Relaxed surfaces of MoRu2 (Cmcm)

Miller indices refer to the conventional cell with roughly a = 8.2 Å, b = 4.7 Å, c = 4.4 Å. A slab's termination, or an adsorbate's site, needn't be the most stable one. Unless it was free, the lattice is the bulk crystal's, which may come from another functional.

A (001) slab (8 Mo and 16 Ru atoms), relaxed in r2SCAN:
24
Lattice="4.747 0 0 -2.3735 4.1325 0 0 0 29.7665" pbc="T T F"
Mo 1.572 0 7.389
Ru -0.784 1.369 7.36
Ru 1.589 2.763 7.36
Mo 3.219 0 9.436
Ru 0.817 1.385 9.391
Ru -1.557 2.748 9.391
Ru -0.786 1.398 11.642
Ru 1.588 2.734 11.642
Mo 1.536 0 11.658
Mo 3.208 0 13.774
Ru 0.794 1.397 13.787
Ru 3.167 2.735 13.787
Mo 1.539 0 15.992
Ru -0.794 1.397 15.979
Ru 1.58 2.735 15.979
Mo 3.21 0 18.109
Ru 0.786 1.398 18.125
Ru 3.159 2.734 18.125
Mo 1.528 0 20.33
Ru 3.93 1.385 20.375
Ru 1.557 2.748 20.375
Mo 3.175 0 22.377
Ru 0.784 1.369 22.407
Ru 3.158 2.763 22.407

A (310) slab (10 Mo and 20 Ru atoms), relaxed in r2SCAN:
30
Lattice="4.339 0 0 0 8.2328 0 0 0 24.9506" pbc="T T F"
Ru 1.085 1.465 7.427
Ru 1.085 4.116 7.402
Mo 1.085 6.959 7.443
Ru 3.254 2.699 8.093
Ru 3.254 8.194 8.094
Mo 3.254 5.465 8.212
Mo 1.085 2.806 9.655
Ru 1.085 5.545 9.698
Ru 1.085 8.226 9.669
Mo 3.254 1.362 10.498
Ru 3.254 4.143 10.484
Ru 3.254 6.873 10.464
Ru 1.085 1.414 12.115
Ru 1.085 4.131 12.07
Mo 1.085 6.928 12.076
Ru 3.254 2.756 12.836
Ru 3.254 0.04 12.881
Mo 3.254 5.475 12.875
Ru 1.085 0.027 14.467
Mo 1.085 2.808 14.452
Ru 1.085 5.53 14.487
Mo 3.254 1.364 15.296
Ru 3.254 4.177 15.282
Ru 3.254 6.858 15.253
Mo 1.085 6.938 16.738
Ru 1.085 1.471 16.858
Ru 1.085 4.209 16.856
Ru 3.254 0.054 17.549
Ru 3.254 2.705 17.523
Mo 3.254 5.444 17.507

A (010) slab (10 Mo and 20 Ru atoms), relaxed in r2SCAN:
30
Lattice="4.339 0 0 0 8.265 0 0 0 24.8544" pbc="T T F"
Mo 3.254 0 7.432
Ru 3.254 2.774 7.356
Ru 3.254 5.491 7.356
Ru 1.085 1.354 8.087
Mo 1.085 4.133 8.119
Ru 1.085 6.911 8.087
Ru 3.254 1.36 9.618
Ru 3.254 6.905 9.618
Mo 3.254 4.133 9.668
Mo 1.085 0 10.399
Ru 1.085 2.73 10.43
Ru 1.085 5.535 10.43
Ru 3.254 2.739 12.04
Ru 3.254 5.526 12.04
Mo 3.254 0 12.093
Ru 1.085 1.394 12.814
Mo 1.085 4.133 12.762
Ru 1.085 6.871 12.814
Ru 3.254 1.402 14.424
Ru 3.254 6.863 14.424
Mo 3.254 4.133 14.456
Mo 1.085 0 15.187
Ru 1.085 2.773 15.237
Ru 1.085 5.492 15.237
Mo 3.254 0 16.735
Ru 3.254 2.779 16.768
Ru 3.254 5.486 16.768
Mo 1.085 4.133 17.422
Ru 1.085 1.358 17.498
Ru 1.085 6.907 17.498

A (311) slab (10 Mo and 20 Ru atoms), relaxed in r2SCAN:
30
Lattice="6.4312 0 0 -1.1755 6.3369 0 0 0 23.3051" pbc="T T F"
Ru 0.116 1.632 7.352
Ru 1.922 3.818 7.383
Mo 3.642 5.758 7.454
Mo 2.029 0.002 7.714
Ru 3.931 2.013 7.68
Ru -0.699 4.128 7.705
Mo 1.91 1.988 9.404
Ru 3.636 4.07 9.408
Ru -1.061 6.156 9.404
Ru 3.936 0.218 9.704
Mo 5.644 2.342 9.657
Ru 1.028 4.504 9.681
Ru 1.893 0.18 11.486
Ru 3.633 2.25 11.505
Mo 5.409 4.421 11.506
Ru 5.703 0.591 11.8
Ru 1.012 2.661 11.819
Mo 2.752 4.757 11.799
Mo 3.692 0.499 13.648
Ru 5.4 2.623 13.601
Ru 0.701 4.674 13.624
Mo 0.995 0.853 13.901
Ru 2.79 3.021 13.901
Ru 4.524 5.107 13.897
Ru 5.404 0.828 15.625
Mo 0.876 2.839 15.591
Ru 2.428 5.05 15.6
Mo 4.518 3.42 15.851
Ru -0.193 5.36 15.922
Ru 2.789 1.209 15.953
